Relaxed crystal structures

AuNbN2 (R-3m), relaxed in r2SCAN:
{"group": "R-3m", "cell": {"a": 3.153, "c": 18.632}, "sites": [["Au", "3a", 0, 0, 0], ["Nb", "3b", 0, 0, 0.5], ["N", "6c", 0, 0, 0.1101]]}

LuZrCN (R3m), relaxed in r2SCAN:
{"group": "R3m", "cell": {"a": 3.338, "c": 16.412}, "sites": [["Lu", "3a", 0, 0, 0], ["Zr", "3a", 0, 0, 0.4996], ["C", "3a", 0, 0, 0.7568], ["N", "3a", 0, 0, 0.2494]]}

BeThN2 (I-42d), relaxed in r2SCAN:
{"group": "I-42d", "cell": {"a": 5.409, "c": 6.569}, "sites": [["Be", "4a", 0, 0, 0], ["Th", "4b", 0, 0, 0.5], ["N", "8d", 0.1712, 0.25, 0.125]]}

CaZr2CN2 (P-3m1), relaxed in r2SCAN:
{"group": "P-3m1", "cell": {"a": 3.318, "c": 8.331}, "sites": [["Ca", "1a", 0, 0, 0], ["C", "1b", 0, 0, 0.5], ["N", "2d", "1/3", "2/3", 0.1911], ["Zr", "2d", "1/3", "2/3", 0.666]]}

CuZr2N3 (P63/mmc), relaxed in r2SCAN:
{"group": "P6_3/mmc", "cell": {"a": 3.32, "c": 16.619}, "sites": [["Zr", "4f", "1/3", "2/3", 0.5864], ["Cu", "2c", "1/3", "2/3", 0.25], ["N", "2a", 0, 0, 0], ["N", "4f", "1/3", "2/3", 0.1394]]}

CuZr2N3 (R3m), relaxed in r2SCAN:
{"group": "R3m", "cell": {"a": 3.295, "c": 23.305}, "sites": [["Zr", "3a", 0, 0, 0.3822], ["Zr", "3a", 0, 0, 0.1717], ["Cu", "3a", 0, 0, 0.6247], ["N", "3a", 0, 0, 0.0039], ["N", "3a", 0, 0, 0.774], ["N", "3a", 0, 0, 0.5419]]}

CuZr2N3 (Immm), relaxed in r2SCAN:
{"group": "Immm", "cell": {"a": 4.139, "b": 3.34, "c": 10.502}, "sites": [["Cu", "2a", 0, 0, 0], ["N", "2b", 0.5, 0, 0], ["Zr", "4i", 0, 0, 0.341], ["N", "4j", 0.5, 0, 0.2917]]}

Zr2ON2 (Immm), relaxed in r2SCAN:
{"group": "Immm", "cell": {"a": 4.214, "b": 3.268, "c": 10.174}, "sites": [["O", "2b", 0.5, 0, 0], ["Zr", "4i", 0, 0, 0.3397], ["N", "4j", 0.5, 0, 0.2925]]}
